Relaxed point defects in Ba2CaWO6 (I4/m)

Each is one defect in a periodic cell, named by the atoms that it adds and removes. Nearby atoms may have rearranged, and its site needn't be the most stable one. Unless it was free, the lattice is the bulk crystal's, which may come from another functional.

O in place of one Ba atom (Ba11Ca6O37W6, charge -4), loosely relaxed in r2SCAN:
60
Lattice="2.9641 -8.8924 -4.2198 8.8924 -2.9641 4.2198 -2.9641 -8.8924 4.2198" pbc="T T T"
Ba 3.033 -11.824 -2.108
O 3.14 -9.041 -1.857
O 1.777 -13.436 -0.273
O 7.357 -7.597 -0.17
O 1.867 -16.263 -0.115
O 7.574 -13.483 -0.11
O 4.428 -13.433 -0.084
O 7.39 -10.102 -0.116
Ca 0.122 -5.944 -0.084
Ca 5.874 -5.947 -0.053
W 3.04 -14.802 -0.036
Ca 5.998 -11.812 0.021
O 1.635 -10.406 -0.042
W 2.942 -8.943 0.028
O 1.497 -7.728 -0.038
Ca -0.081 -17.397 0.136
Ca -0.066 -12.177 0.098
O 1.614 -4.25 0.051
O 9.638 -10.824 0.153
O 4.311 -10.304 0.243
O 4.256 -7.578 0.211
O 4.36 -4.222 0.203
O 8.771 -14.849 1.938
O 3.019 -14.675 1.861
O 8.747 -8.821 1.906
O 2.776 -8.95 1.976
Ba 6.052 -8.875 1.962
O 2.857 -2.832 1.964
Ba 2.944 -11.845 2.098
Ba 0.035 -8.921 2.149
Ba 2.986 -5.913 2.122
Ba 5.881 -2.901 2.135
Ba 3.054 -17.764 2.158
Ba 5.872 -14.868 2.151
Ba 8.875 -11.978 2.24
O 0.231 -6.017 2.219
Ba 8.868 -5.892 2.158
O 6.159 -17.82 2.3
O 6.087 -12 2.331
O 0.176 -11.786 2.341
O 6.086 -5.917 2.293
O -1.366 -10.45 4.12
O 4.572 -10.542 4.06
O 4.689 -7.337 4.109
O 4.612 -13.24 4.229
W -0.004 -11.818 4.232
O 7.279 -10.459 4.225
Ca 3.027 -8.888 4.228
W 5.995 -5.91 4.222
O 8.1 -17.852 4.287
W 6.165 -17.803 4.26
O 6.755 -15.911 4.283
W 5.95 -11.875 4.261
O 1.354 -10.409 4.349
O 7.384 -7.268 4.301
O 1.555 -7.193 4.301
O 7.358 -4.603 4.353
O 7.363 -13.143 4.459
O 5.802 -11.708 6.188
Ba 6.046 -8.86 6.161

O in place of one Ba atom (Ba11Ca6O37W6, charge -3, atomic moments summing to 0.9 μB), loosely relaxed in r2SCAN:
60
Lattice="2.9641 -8.8924 -4.2198 8.8924 -2.9641 4.2198 -2.9641 -8.8924 4.2198" pbc="T T T"
Ba 3.034 -11.847 -2.101
O 3.15 -9.054 -1.857
O 1.701 -13.467 -0.261
O 1.816 -16.261 -0.117
O 7.574 -13.481 -0.143
O 4.383 -13.424 -0.08
O 7.427 -10.133 -0.092
Ca 0.117 -5.938 -0.07
W 3.004 -14.805 -0.027
Ca 5.984 -11.828 0.015
O 1.655 -10.395 -0.046
W 2.965 -8.927 0.026
O 1.505 -7.727 -0.042
Ca -0.015 -17.592 0.104
Ca -0.023 -12.023 0.079
O 9.746 -10.729 0.119
O 1.621 -4.254 0.052
O 4.277 -7.573 0.204
O 4.373 -4.219 0.211
O 4.325 -10.295 0.252
O 8.765 -14.812 1.93
O 3.011 -14.695 1.863
O 8.706 -8.803 1.911
O 2.792 -8.947 1.973
Ba 6.004 -8.881 2.017
O 2.858 -2.824 1.962
Ba 3.029 -17.776 2.128
Ba 5.886 -14.843 2.106
Ba 2.954 -11.857 2.092
Ba 2.971 -5.924 2.119
Ba 8.892 -11.957 2.227
Ba 0.046 -8.898 2.157
O 0.215 -6.01 2.233
Ba 8.897 -5.906 2.156
O 6.16 -17.82 2.305
O 6.111 -11.983 2.327
O 0.182 -11.772 2.345
O 6.112 -5.933 2.29
O 4.437 -16.498 4.033
O -1.368 -10.457 4.121
O 4.568 -10.548 4.053
O 4.679 -7.33 4.118
O 6.845 -15.955 4.242
Ca 2.917 -14.839 4.163
O 4.632 -13.251 4.22
W 0.004 -11.83 4.23
O 7.262 -10.437 4.24
Ca 3.017 -8.885 4.23
W 5.993 -5.912 4.218
W 6.04 -17.771 4.255
W 5.956 -11.871 4.251
O 7.371 -7.268 4.331
O 1.517 -7.204 4.304
O 7.35 -4.59 4.341
O 7.988 -17.903 4.427
O 7.388 -13.121 4.449
O 1.352 -10.41 4.355
O 5.797 -11.731 6.176
Ba 6.033 -8.864 6.197
Ba 2.937 -11.799 6.323

O in place of one Ba atom (Ba11Ca6O37W6, charge +1, atomic moments summing to 0.9 μB), loosely relaxed in r2SCAN:
60
Lattice="2.9641 -8.8924 -4.2198 8.8924 -2.9641 4.2198 -2.9641 -8.8924 4.2198" pbc="T T T"
Ca 2.928 -8.787 -4.141
Ba 2.848 -11.969 -2.142
O 2.747 -9.09 -1.88
O 3.362 -5.916 -0.784
O 4.056 -7.029 -0.381
O 4.048 -4.78 -0.352
O 4.339 -13.433 -0.094
Ca 5.911 -11.807 -0.061
O 4.514 -9.895 -0.092
Ca 0.1 -5.938 -0.087
O 1.68 -16.215 -0.041
W 2.934 -14.826 -0.024
O 1.648 -13.46 -0.046
O 7.57 -10.331 -0.034
W 2.787 -9.064 -0.013
O 7.371 -7.647 0.039
W 2.791 -2.819 -0.018
O 7.528 -13.474 0.055
O 1.465 -7.748 0.082
O 1.46 -4.119 0.076
O 1.739 -10.512 0.24
O 3.191 -8.717 1.837
O 3.189 -3.145 1.828
O 3.159 -14.812 1.893
O 8.985 -14.824 1.925
O 8.857 -8.926 1.862
Ba 5.967 -14.836 2.036
Ba 8.803 -11.843 2.026
Ba 3.056 -17.649 2.124
Ba 3.05 -12.021 2.12
Ba -0.091 -8.804 2.097
Ba 8.828 -5.977 2.05
O 5.769 -17.759 2.226
Ba 5.984 -8.928 2.154
O 0.004 -5.928 2.242
O 5.86 -11.818 2.273
O -0.215 -11.68 2.332
Ba 2.911 -5.931 2.27
O 5.817 -5.923 2.258
O 7.264 -19.115 4.007
O 7.1 -16.323 4.07
O 7.349 -13.177 4.117
O 1.562 -10.879 4.105
O 1.392 -7.304 4.109
O 7.299 -7.289 4.131
O 7.306 -4.577 4.144
W 5.928 -17.801 4.197
Ca 3.124 -14.817 4.224
W 5.976 -11.845 4.221
O 7.306 -10.468 4.19
Ca 2.961 -8.953 4.17
W 5.933 -5.933 4.205
Ca 8.832 -14.942 4.284
O 4.586 -13.203 4.25
O 4.619 -10.492 4.291
O 4.583 -7.304 4.273
O -1.228 -10.271 4.445
O 6.038 -11.904 6.155
Ba 5.93 -8.886 6.309
Ba 3.002 -11.812 6.368

O in place of one Ca atom (Ba12Ca5O37W6, charge +2), loosely relaxed in r2SCAN:
60
Lattice="2.9641 -8.8924 -4.2198 8.8924 -2.9641 4.2198 -2.9641 -8.8924 4.2198" pbc="T T T"
Ba 2.964 -6.174 -2.273
Ba 5.842 -8.856 -2.103
Ba 2.979 -11.899 -2.022
O 2.998 -8.912 -1.825
Ca 5.975 -11.882 -0.065
O 1.625 -16.125 -0.029
W 2.963 -14.834 0.017
O 4.409 -13.489 0.037
O 1.665 -13.396 0.034
O 7.82 -13.301 -0.018
Ca 0.008 -11.863 -0.004
O 10.172 -10.281 0.029
O 7.463 -10.183 -0.035
W 2.964 -8.908 0.04
W 8.891 -8.912 -0.012
O 1.641 -7.473 0.046
Ca 5.951 -5.958 0.032
O 4.333 -4.366 0.045
O 1.485 -4.159 -0.007
W 3.054 -3.12 -0.009
O 4.306 -10.293 0.103
O 1.563 -10.212 0.072
O 4.352 -7.553 0.119
O 9.029 -14.658 1.854
O 8.871 -8.87 1.931
O 2.782 -2.842 1.854
O 2.943 -14.82 1.955
Ba 3.018 -11.884 2.015
Ba 5.941 -8.977 2.023
O 2.94 -8.895 2.007
Ba 9.043 -11.812 2.07
Ba -0.03 -8.858 2.102
Ba 2.827 -6.059 2.103
Ba 5.806 -14.898 2.156
O 5.969 -11.845 2.243
O 5.936 -17.784 2.282
O 0.029 -5.889 2.295
O -0.118 -11.772 2.35
O 6.07 -5.81 2.375
O 8.973 -3.539 3.94
O 4.559 -13.199 4.123
W 5.962 -11.898 4.117
O 7.33 -16.456 4.191
O 4.601 -16.367 4.224
O 4.586 -10.499 4.239
O 7.297 -10.527 4.212
O 1.097 -10.42 4.235
O -1.71 -10.085 4.176
Ca 2.878 -8.986 4.243
Ca 8.868 -8.874 4.215
O 1.367 -7.289 4.245
O 4.436 -7.251 4.235
O 7.264 -7.204 4.234
W 5.779 -6.073 4.229
O 7.926 -4.35 4.222
O 7.253 -13.241 4.31
O 5.759 -11.747 6.104
Ba 5.945 -14.916 6.233
Ba 3.107 -11.82 6.411
Ba 5.94 -9.097 6.476

O in place of one Ca atom (Ba12Ca5O37W6, charge -2), loosely relaxed in r2SCAN:
60
Lattice="2.9641 -8.8924 -4.2198 8.8924 -2.9641 4.2198 -2.9641 -8.8924 4.2198" pbc="T T T"
Ba 5.783 -8.87 -2.178
Ba 2.993 -11.813 -2.105
Ba 2.872 -5.992 -2.129
O 2.965 -9.021 -1.839
O 4.458 -13.579 -0.214
O 1.765 -13.303 -0.091
W 2.969 -14.806 0.021
O 7.669 -13.358 -0.04
Ca 5.945 -11.861 -0.039
W 2.974 -8.89 0.02
O 4.405 -7.598 -0.04
O 1.686 -7.442 -0.028
W 2.935 -2.977 0.004
O 4.224 -10.348 0.117
O 1.506 -10.162 0.14
O 7.379 -10.108 0.141
W 8.838 -8.837 0.079
O 4.222 -4.43 0.129
O 1.486 -4.232 0.143
O 1.539 -15.979 0.266
O 10.052 -10.234 0.327
O 3.106 -14.56 1.941
O 2.945 -2.813 1.934
O 8.748 -14.831 1.977
Ba 9.093 -11.986 1.997
O 2.989 -8.804 1.978
O 8.781 -8.524 1.973
Ba 5.933 -14.924 2.077
Ba 2.879 -11.845 2.074
Ba 5.935 -8.812 2.103
Ba 2.988 -5.951 2.119
O 5.638 -12.085 2.169
Ba 0.137 -8.897 2.224
Ba 5.856 -2.937 2.179
O 5.94 -17.919 2.344
O -0.013 -12.029 2.299
O -0.063 -6.141 2.313
O 5.988 -6.027 2.336
O 7.407 -10.661 3.746
W 5.963 -11.874 3.968
O 4.6 -16.296 4.06
O 7.19 -13.327 4.055
O 1.493 -10.641 4.13
O -1.178 -10.407 4.122
O 7.363 -16.513 4.151
Ca 2.996 -14.763 4.242
Ca 8.861 -14.845 4.229
O 4.763 -10.41 4.223
Ca 8.829 -8.907 4.221
O 4.346 -7.154 4.215
Ca 2.997 -8.936 4.283
O 1.254 -7.406 4.341
W 5.923 -6.014 4.286
O 7.003 -7.582 4.392
O 7.4 -4.887 4.391
O 4.543 -13.05 4.493
O 6.486 -11.736 5.964
Ba 5.914 -14.454 6.487
Ba 5.892 -9.129 6.573
O 5.385 -11.707 6.928

O in place of one Ca atom (Ba12Ca5O37W6, charge +1, atomic moments summing to 0.9 μB), loosely relaxed in r2SCAN:
60
Lattice="2.9641 -8.8924 -4.2198 8.8924 -2.9641 4.2198 -2.9641 -8.8924 4.2198" pbc="T T T"
Ba 2.94 -6.178 -2.274
Ba 5.848 -8.855 -2.103
Ba 2.974 -11.885 -2.014
O 3.002 -8.861 -1.804
Ca 5.985 -11.88 -0.051
O 7.431 -10.138 -0.051
O 1.583 -16.081 -0.023
W 2.957 -14.828 0.021
O 4.435 -13.522 0.012
O 1.701 -13.354 0.028
O 7.861 -13.273 -0.026
Ca 0.002 -11.858 -0.002
O 10.139 -10.318 0.024
O 1.663 -7.426 0.038
Ca 5.951 -5.959 0.039
O 4.281 -4.41 0.014
O 1.45 -4.13 -0.005
W 3.039 -3.122 -0.005
O 0.087 -0.6 0.007
O 4.271 -10.312 0.091
O 1.53 -10.178 0.059
W 2.952 -8.895 0.055
O 4.384 -7.579 0.158
O 9.011 -14.693 1.854
O 8.874 -8.858 1.917
O 2.804 -2.882 1.863
O 2.939 -14.81 1.954
Ba 3.053 -11.866 2.045
Ba 5.935 -9.009 2.048
O 2.897 -8.88 2.005
Ba 8.972 -11.83 2.113
Ba -0.075 -8.861 2.116
Ba 2.812 -6.053 2.103
Ba 5.828 -14.825 2.18
O 5.952 -11.865 2.212
O 5.967 -17.8 2.273
O 0.01 -5.889 2.288
O -0.133 -11.753 2.35
O 6.087 -5.81 2.377
O 7.221 -13.29 4.147
O 4.49 -13.148 4.147
O 7.337 -10.534 4.146
O 4.604 -10.442 4.14
W 5.931 -17.799 4.199
O 7.379 -16.502 4.19
O 4.65 -16.324 4.186
W 5.94 -11.862 4.162
O 1.125 -10.449 4.244
O -1.656 -10.095 4.234
Ca 2.878 -8.976 4.24
Ca 8.866 -8.866 4.205
O 1.321 -7.317 4.243
O 7.203 -7.268 4.234
O 4.38 -7.19 4.211
W 5.773 -6.069 4.229
O 7.956 -4.466 4.211
O 5.934 -11.841 6.035
Ba 5.962 -14.863 6.225
Ba 3.203 -11.841 6.428
Ba 5.943 -9.117 6.464

O in place of one Ca atom (Ba12Ca5O37W6, charge -1, atomic moments summing to 0.9 μB), loosely relaxed in r2SCAN:
60
Lattice="2.9641 -8.8924 -4.2198 8.8924 -2.9641 4.2198 -2.9641 -8.8924 4.2198" pbc="T T T"
Ba 2.978 -11.786 -2.157
Ba 2.915 -6.023 -2.156
O 2.963 -9.021 -1.858
O 4.439 -13.566 -0.18
O 7.639 -13.357 -0.063
O 1.726 -13.321 -0.12
O 4.416 -7.61 -0.062
W 2.959 -14.811 -0.003
Ca 5.914 -11.858 -0.047
W 2.979 -8.892 0.003
W 8.847 -8.867 0.036
O 1.699 -7.448 -0.034
W 2.931 -2.979 -0.014
O 4.233 -10.341 0.124
O 1.505 -10.152 0.13
O 7.413 -10.145 0.15
O 4.238 -4.417 0.15
O 1.496 -4.25 0.11
O 1.538 -15.996 0.19
O 10.114 -10.224 0.207
O 3.06 -14.592 1.931
O 2.944 -2.809 1.92
Ba 2.793 -17.777 1.986
O 8.799 -14.751 1.96
Ba 9.115 -11.896 1.967
Ba 2.856 -11.848 2.037
O 3.007 -8.8 1.969
O 8.821 -8.657 1.968
Ba 5.917 -14.938 2.059
Ba 5.922 -8.819 2.095
Ba 2.965 -5.943 2.117
Ba 5.818 -2.947 2.138
O 5.701 -12.077 2.223
Ba 0.135 -8.898 2.197
Ba 8.883 -5.85 2.185
O 5.89 -17.897 2.325
O 0.016 -12.066 2.287
O -0.045 -6.112 2.295
O 5.938 -6.058 2.318
W 5.93 -11.887 4.018
O 7.387 -10.685 3.957
O 7.338 -16.475 4.143
O 4.626 -16.294 4.14
O 1.48 -10.634 4.111
O -1.21 -10.442 4.078
Ca 2.977 -14.773 4.226
Ca 8.863 -14.806 4.226
Ca 8.856 -8.929 4.232
W 5.92 -5.962 4.247
O 7.145 -13.311 4.283
O 4.759 -10.424 4.327
Ca 2.986 -8.935 4.258
O 1.265 -7.389 4.322
O 4.402 -7.185 4.28
O 7.383 -4.809 4.262
O 7.089 -7.49 4.374
O 4.525 -13.049 4.562
O 6.404 -11.699 6.162
Ba 5.907 -8.9 6.489
O 5.465 -11.75 7.139

O in place of one W atom (Ba12Ca6O37W5, charge +2), loosely relaxed in r2SCAN:
60
Lattice="2.9641 -8.8924 -4.2198 8.8924 -2.9641 4.2198 -2.9641 -8.8924 4.2198" pbc="T T T"
Ba 2.898 -11.947 -2.222
O 2.663 -8.938 -1.896
O 2.303 -8.874 -0.489
O 1.542 -7.661 -0.259
O 1.452 -10.023 -0.194
O 1.563 -16.132 0.01
W 2.967 -14.814 -0.015
O 1.671 -13.395 -0.018
O 4.326 -13.44 0.006
O 7.525 -13.414 -0.05
Ca 5.917 -11.827 0.005
O 10.174 -10.311 -0.038
O 7.432 -10.137 0.006
Ca 5.915 -6.01 0.026
Ca 0.006 -5.942 -0.004
O 4.259 -4.405 0.023
O 1.59 -4.323 -0.003
W 2.955 -2.972 0.003
O 4.628 -7.996 0.144
O 4.257 -9.304 0.664
O 2.958 -14.869 1.92
O 8.864 -14.749 1.923
O 3.4 -9.11 1.851
O 8.933 -8.863 1.911
O 2.917 -2.916 1.943
Ba 3.088 -17.752 2.014
Ba -0.038 -14.768 2.024
Ba 8.712 -11.846 1.98
Ba 5.922 -14.834 2.104
Ba -0.089 -8.901 2.112
Ba 2.945 -11.957 2.223
Ba 3.002 -5.907 2.154
O 5.899 -17.779 2.261
O 0.006 -11.839 2.287
O 5.843 -11.819 2.296
Ba 6.158 -8.84 2.33
O 0.03 -5.955 2.276
O 5.944 -5.968 2.308
W 5.93 -17.766 4.192
O 7.407 -16.515 4.183
O 4.717 -16.303 4.196
Ca 8.874 -14.813 4.194
O 7.206 -13.287 4.191
O 4.486 -13.178 4.236
W 5.906 -11.877 4.232
O 1.407 -10.555 4.187
O 7.336 -10.572 4.22
O -1.332 -10.47 4.249
Ca 3.016 -8.91 4.17
O 1.355 -7.309 4.156
O 4.558 -7.25 4.24
W 5.92 -5.903 4.229
O 7.299 -4.584 4.197
O 7.292 -7.287 4.302
O 4.621 -10.479 4.353
O 5.99 -11.912 6.168
Ba 5.929 -14.799 6.309
Ba 2.964 -11.861 6.305
Ba 5.914 -8.901 6.339
Ca 5.903 -11.853 8.416

O in place of one W atom (Ba12Ca6O37W5, charge -2, atomic moments summing to 1.7 μB), loosely relaxed in r2SCAN:
60
Lattice="2.9641 -8.8924 -4.2198 8.8924 -2.9641 4.2198 -2.9641 -8.8924 4.2198" pbc="T T T"
O 2.812 -8.704 -1.969
Ba 3.019 -11.729 -1.928
Ba 5.783 -8.94 -1.937
O 2.595 -8.495 -0.561
O 1.65 -7.424 -0.399
O 1.717 -13.382 -0.158
O 4.482 -13.661 -0.1
O 7.771 -13.307 -0.073
W 2.988 -14.845 0.008
Ca 5.977 -11.939 -0.013
O 4.398 -10.484 -0.049
O 1.338 -10.3 -0.012
O 7.424 -10.138 0.003
W 8.874 -8.909 0.041
O 4.543 -7.414 -0.041
O 1.5 -4.245 0.04
W 2.975 -2.977 0.032
O 1.469 -16.057 0.07
O 10.085 -10.408 0.071
O 4.203 -4.435 0.08
O 8.769 -14.801 1.937
O 2.939 -14.611 1.914
Ba 2.957 -11.538 1.903
Ba 5.598 -8.923 1.89
O 8.799 -8.792 1.939
O 2.985 -2.931 1.93
Ba 2.982 -6.128 1.984
Ba 5.902 -14.845 2.09
Ba 0.112 -14.736 2.107
Ba 8.864 -11.913 2.116
Ba 0.161 -8.954 2.1
O 2.812 -8.756 2.155
Ba 8.902 -5.933 2.174
O 6.01 -17.834 2.328
O -0.013 -11.915 2.306
O 5.999 -11.936 2.311
O 0.081 -6.136 2.292
O 6.05 -5.953 2.301
O 4.723 -16.275 4.111
Ca 8.819 -14.888 4.216
Ca 3.04 -14.707 4.196
O 4.407 -12.979 4.248
W 5.942 -11.845 4.229
O 1.467 -10.634 4.219
O -1.264 -10.405 4.233
O 4.779 -10.318 4.177
Ca 8.842 -8.885 4.218
O 4.414 -7.1 4.205
W 5.947 -5.958 4.224
O 7.444 -16.625 4.257
O 7.074 -13.414 4.313
O 7.486 -10.713 4.26
Ca 2.949 -8.884 4.296
O 7.132 -7.454 4.33
O 7.468 -4.748 4.314
O 1.178 -7.437 4.46
O 5.875 -11.804 6.177
Ba 2.95 -11.839 6.321
Ba 5.95 -8.907 6.362
Ca 5.923 -11.849 8.415

O in place of one W atom (Ba12Ca6O37W5, charge -4), loosely relaxed in r2SCAN:
60
Lattice="2.9641 -8.8924 -4.2198 8.8924 -2.9641 4.2198 -2.9641 -8.8924 4.2198" pbc="T T T"
O 3.139 -8.847 -2.191
Ba 5.712 -8.926 -2.086
Ba 2.909 -6.194 -1.94
Ba 3.008 -11.494 -1.714
O 1.418 -16.053 -0.18
O 7.394 -10.121 -0.247
W 2.914 -14.874 0.002
O 8 -13.154 0.03
Ca 6.083 -12.028 -0.008
O 10.062 -10.435 -0.023
W 8.861 -8.952 -0.013
O 1.416 -7.152 -0.043
O 4.188 -4.424 0.034
O 1.401 -4.073 0.012
O 4.489 -13.746 0.115
O 1.732 -13.384 0.062
O 1.345 -10.358 0.094
O 4.467 -10.741 0.234
O 4.371 -7.379 0.335
O 3.515 -8.551 0.591
O 2.829 -14.99 1.94
O 8.817 -14.98 1.923
Ba 2.918 -11.725 1.945
Ba 5.829 -9.087 1.896
Ba 0.255 -8.857 1.875
O 8.692 -8.934 1.877
Ba 2.761 -5.871 1.941
O 2.964 -2.932 1.887
O 3.1 -8.58 2
Ba 5.907 -14.861 2.141
Ba 8.88 -5.945 2.107
O 6.07 -17.721 2.239
O -0.017 -12.011 2.283
O 6.267 -11.904 2.321
O -0.009 -5.818 2.313
O 6.081 -5.747 2.273
Ba 9.32 -11.825 2.432
O 4.431 -13.079 3.947
O -1.124 -10.288 4.045
O 4.677 -16.307 4.135
O 1.519 -10.61 4.138
O 4.677 -10.39 4.074
O 6.796 -7.627 4.068
O 4.232 -6.856 4.129
Ca 8.833 -14.928 4.233
Ca 2.982 -14.757 4.213
W 5.939 -11.877 4.179
W -0.024 -11.824 4.156
Ca 2.987 -8.816 4.219
Ca 8.732 -8.731 4.242
O 1.129 -7.516 4.201
W 5.938 -5.922 4.208
O 7.385 -16.649 4.313
O 7.099 -13.406 4.363
O 7.625 -5 4.358
O 7.328 -10.621 4.46
O 5.63 -11.977 6.09
Ba 2.905 -11.825 6.212
Ba 5.922 -8.918 6.333
Ca 5.916 -11.924 8.338

O in place of one W atom (Ba12Ca6O37W5, charge -6), loosely relaxed in r2SCAN:
60
Lattice="2.9641 -8.8924 -4.2198 8.8924 -2.9641 4.2198 -2.9641 -8.8924 4.2198" pbc="T T T"
O 2.969 -9.106 -2.202
Ba 2.676 -6.088 -2.139
Ba 2.984 -11.617 -1.795
Ba 5.471 -8.938 -1.85
O 4.209 -7.033 -0.59
O 4.537 -13.763 -0.239
O 1.691 -13.434 -0.193
O 1.365 -7.286 -0.183
Ca 5.995 -12.027 -0.056
O 7.391 -10.153 -0.12
W 2.97 -14.861 0.028
O 7.897 -13.2 -0.024
W 8.787 -8.916 -0.023
O 1.427 -4.181 0.039
W 2.939 -2.968 0.005
O 1.438 -16.044 0.12
O 1.33 -10.432 0.055
O 10.073 -10.38 0.136
O 4.47 -10.603 0.185
O 4.243 -4.332 0.311
O 4.937 -7.695 0.479
Ba 2.886 -6.355 1.72
O 8.723 -14.865 1.933
O 3.049 -14.432 1.873
Ba 2.881 -11.503 1.902
Ba 0.293 -8.93 1.898
O 8.638 -8.725 1.882
O 2.792 -2.781 1.907
Ba 5.905 -14.833 2.04
Ba 5.734 -9.187 2.11
Ba 8.877 -5.926 2.144
O 2.824 -8.851 2.228
O 6.148 -17.901 2.304
O 0.084 -12.17 2.324
O 6.032 -12.055 2.33
O -0.019 -6.181 2.312
O 6.101 -5.855 2.303
Ba 9.295 -11.949 2.395
O 4.723 -16.274 3.919
O -1.217 -10.401 3.875
O 4.281 -6.978 4.133
Ca 8.824 -14.954 4.244
Ca 2.989 -14.706 4.157
W 5.929 -11.899 4.233
O 1.427 -10.611 4.229
O 4.613 -10.466 4.152
W 5.911 -5.939 4.2
O 7.35 -16.605 4.26
O 4.485 -13.13 4.282
O 7.291 -10.598 4.263
Ca 2.9 -8.869 4.317
Ca 8.758 -8.803 4.263
O 6.887 -7.585 4.289
O 7.56 -4.94 4.307
O 7.147 -13.367 4.447
O 1.113 -7.483 4.56
O 5.749 -11.776 6.158
Ba 2.923 -11.834 6.264
Ba 5.959 -8.944 6.416
Ca 5.938 -11.912 8.375

O in place of one W atom (Ba12Ca6O37W5, charge +3, atomic moments summing to 0.9 μB), loosely relaxed in r2SCAN:
60
Lattice="2.9641 -8.8924 -4.2198 8.8924 -2.9641 4.2198 -2.9641 -8.8924 4.2198" pbc="T T T"
Ba 2.902 -11.969 -2.237
O 2.696 -8.961 -1.881
O 2.306 -8.904 -0.497
O 1.472 -10.035 -0.183
O 1.606 -7.688 -0.237
O 1.568 -16.149 0.012
W 2.958 -14.815 -0.011
O 1.637 -13.418 -0.02
O 4.301 -13.416 0.018
O 7.523 -13.428 -0.039
Ca 5.933 -11.842 0.004
O 10.165 -10.305 -0.025
O 7.411 -10.135 0.021
Ca 0.043 -5.956 0.011
Ca 5.946 -5.957 0.028
O 4.27 -4.391 0.032
O 1.609 -4.333 0.005
W 2.951 -2.964 -0.007
O 4.614 -8.041 0.166
O 4.201 -9.241 0.65
O 3.45 -9.125 1.793
O 2.95 -14.882 1.932
O 8.871 -14.778 1.916
O 8.941 -8.878 1.928
O 2.932 -2.896 1.939
Ba 3.117 -17.769 1.961
Ba -0.055 -14.736 1.992
Ba 8.711 -11.855 1.973
Ba 5.932 -14.832 2.116
Ba -0.139 -8.9 2.132
Ba 2.936 -12.023 2.24
Ba 2.995 -5.822 2.209
O 5.889 -17.784 2.273
O -0.003 -11.843 2.278
O 5.851 -11.785 2.281
O 0.03 -5.957 2.283
O 5.92 -5.98 2.294
Ba 6.242 -8.846 2.377
W 5.919 -17.773 4.203
O 7.35 -16.482 4.185
O 4.656 -16.338 4.226
Ca 8.861 -14.812 4.188
O 7.213 -13.266 4.173
O 4.497 -13.171 4.22
W 5.91 -11.866 4.222
O 7.353 -10.565 4.231
O -1.354 -10.479 4.234
O 1.409 -10.541 4.159
Ca 3.011 -8.898 4.227
O 1.371 -7.293 4.163
O 4.564 -7.271 4.213
W 5.921 -5.914 4.223
O 7.287 -4.585 4.185
O 4.626 -10.45 4.288
O 7.311 -7.292 4.282
O 5.955 -11.884 6.153
Ba 5.924 -14.804 6.307
Ba 2.979 -11.854 6.32
Ba 5.899 -8.893 6.34
Ca 5.888 -11.852 8.412

O in place of one W atom (Ba12Ca6O37W5, charge +1, atomic moments summing to 0.9 μB), loosely relaxed in r2SCAN:
60
Lattice="2.9641 -8.8924 -4.2198 8.8924 -2.9641 4.2198 -2.9641 -8.8924 4.2198" pbc="T T T"
Ba 2.878 -11.874 -2.183
Ba 2.918 -5.977 -2.136
O 2.903 -8.975 -2.018
O 2.243 -8.887 -0.535
O 10.123 -10.358 -0.058
O 1.484 -10.221 -0.079
O 1.592 -7.458 -0.054
O 1.546 -16.115 -0.004
W 2.959 -14.815 -0.023
O 4.333 -13.45 0.01
O 1.67 -13.401 -0.013
O 7.568 -13.372 -0.022
Ca 5.943 -11.853 0.001
O 7.386 -10.106 0.017
Ca 5.923 -5.996 0.018
O 4.229 -4.431 0.027
O 1.542 -4.267 0.023
W 2.946 -2.972 -0.003
O 4.633 -7.918 0.21
O 4.214 -9.217 0.684
O 2.958 -14.876 1.921
O 8.864 -14.764 1.924
O 3.408 -9.038 1.902
O 8.931 -8.872 1.909
O 2.931 -2.88 1.938
Ba 3.006 -17.752 2.013
Ba -0.004 -8.904 2.034
Ba 5.91 -14.833 2.084
Ba 8.858 -11.861 2.07
Ba 2.978 -6.001 2.072
Ba 2.909 -11.928 2.163
O 5.868 -17.78 2.26
O -0.011 -11.881 2.286
O 5.825 -11.8 2.28
Ba 6.155 -8.866 2.32
O 5.932 -5.951 2.305
O 0.004 -5.94 2.28
O 1.335 -7.327 4.145
W 5.915 -17.78 4.19
O 7.42 -16.575 4.173
O 4.742 -16.275 4.21
Ca 8.85 -14.851 4.201
O 7.163 -13.325 4.151
O 4.447 -13.142 4.22
W 5.902 -11.879 4.213
O 1.438 -10.584 4.159
O 7.356 -10.601 4.196
O -1.287 -10.434 4.202
Ca 3.006 -8.911 4.187
Ca 8.877 -8.88 4.22
O 4.519 -7.214 4.24
W 5.911 -5.899 4.225
O 7.331 -4.618 4.186
O 7.247 -7.305 4.301
O 4.648 -10.447 4.362
O 6.003 -11.93 6.137
Ba 5.935 -14.8 6.315
Ba 2.951 -11.865 6.301
Ba 5.915 -8.903 6.345
Ca 5.913 -11.857 8.378
